Relaxed point defects in Th3Pd2Ge4 (C2/m)

Each is one defect in a periodic cell, named by the atoms that it adds and removes. Nearby atoms may have rearranged, and its site needn't be the most stable one. Unless it was free, the lattice is the bulk crystal's, which may come from another functional.

One Pd vacancy (Ge24Pd11Th18), relaxed in r2SCAN:
53
Lattice="3.6089 -6.5675 8.214 -3.6089 -6.5675 -8.214 3.8261 0 -16.3577" pbc="T T T"
Ge 0.186 -6.567 -21.32
Ge 1.661 -6.567 -17.039
Ge 0.64 -8.678 -15.914
Ge 0.64 -4.457 -15.914
Pd 4.428 -10.941 -14.098
Pd 4.472 -6.567 -14.056
Pd 4.428 -2.194 -14.098
Th 1.365 -10.935 -13.664
Th 1.387 -6.567 -13.664
Th 1.365 -2.2 -13.664
Ge -1.764 -6.567 -13.167
Ge 3.783 -8.756 -13.121
Ge 3.783 -4.379 -13.121
Ge 1.948 -8.757 -11.415
Ge 1.948 -4.378 -11.415
Th 4.345 -10.955 -10.892
Th 4.346 -6.567 -10.872
Th 4.345 -2.18 -10.892
Pd 1.267 -10.944 -10.464
Pd 1.266 -6.567 -10.472
Pd 1.267 -2.191 -10.464
Ge 5.098 -8.799 -8.637
Ge -0.384 -6.567 -8.641
Ge 5.098 -4.336 -8.637
Th 1.932 -8.763 -8.168
Th 1.932 -4.372 -8.168
Th 7.429 -6.567 -8.147
Ge -1.296 -8.754 -7.729
Ge 4.273 -6.567 -7.704
Ge -1.296 -4.381 -7.729
Pd 2.556 -10.941 -5.885
Pd 2.58 -6.567 -5.904
Pd 2.556 -2.193 -5.885
Th -0.528 -10.93 -5.459
Th -0.528 -2.205 -5.459
Th -0.527 -6.567 -5.447
Ge 1.828 -8.751 -4.944
Ge 1.828 -4.383 -4.944
Ge 0.032 -8.605 -3.157
Ge 5.514 -6.567 -3.227
Ge 0.032 -4.53 -3.157
Th 2.425 -10.942 -2.704
Th 2.391 -6.567 -2.701
Th 2.425 -2.193 -2.704
Pd -0.642 -10.905 -2.324
Pd -0.642 -2.23 -2.324
Ge 3.21 -8.761 -0.436
Ge 3.21 -4.374 -0.436
Th -0.003 -8.746 -0.012
Th 5.522 -6.567 0.024
Th -0.003 -4.389 -0.012
Ge 2.305 -6.567 0.477
Ge 3.654 -6.567 5.01

One Ge vacancy (Ge23Pd12Th18), relaxed in r2SCAN:
53
Lattice="3.6089 -6.5675 8.214 -3.6089 -6.5675 -8.214 3.8261 0 -16.3577" pbc="T T T"
Ge 0.136 -6.567 -21.38
Th 0.783 -4.375 -19.098
Th -1.699 -6.567 -16.363
Ge 0.705 -8.577 -15.983
Ge 0.705 -4.558 -15.983
Pd 4.461 -10.943 -14.068
Pd 4.421 -6.567 -14.119
Pd 4.461 -2.192 -14.068
Th 1.374 -10.944 -13.666
Th 1.374 -2.191 -13.666
Th 1.368 -6.567 -13.627
Ge -1.744 -6.567 -13.166
Ge 3.782 -8.753 -13.128
Ge 3.782 -4.382 -13.128
Ge 1.971 -8.76 -11.4
Ge 1.971 -4.375 -11.4
Th 4.355 -6.567 -10.872
Th 4.392 -2.193 -10.884
Pd 1.226 -10.946 -10.515
Pd 1.279 -6.567 -10.471
Pd 1.226 -2.189 -10.515
Ge -0.403 -6.567 -8.662
Ge 5.084 -8.814 -8.606
Ge 5.084 -4.321 -8.606
Th 1.927 -8.771 -8.172
Th 7.414 -6.567 -8.158
Th 1.927 -4.363 -8.172
Ge -1.296 -8.756 -7.734
Ge 4.236 -6.567 -7.705
Ge -1.296 -4.379 -7.734
Pd 2.587 -10.942 -5.934
Pd 2.576 -6.567 -5.87
Pd 2.587 -2.193 -5.934
Th -0.527 -10.94 -5.471
Th -0.535 -6.567 -5.462
Th -0.527 -2.195 -5.471
Ge 1.863 -8.765 -4.953
Ge 1.863 -4.37 -4.953
Ge 0.053 -8.749 -3.211
Ge 0.053 -4.386 -3.211
Ge 5.687 -6.567 -3.085
Th 2.436 -10.95 -2.706
Th 2.437 -6.567 -2.7
Th 2.436 -2.185 -2.706
Pd -0.66 -10.952 -2.284
Pd -0.66 -2.183 -2.284
Pd -0.68 -6.567 -2.185
Ge 3.208 -8.76 -0.45
Ge 3.208 -4.375 -0.45
Th -0.004 -8.758 -0.025
Th -0.004 -4.377 -0.025
Ge 2.343 -6.567 0.501
Ge 3.644 -6.567 4.973
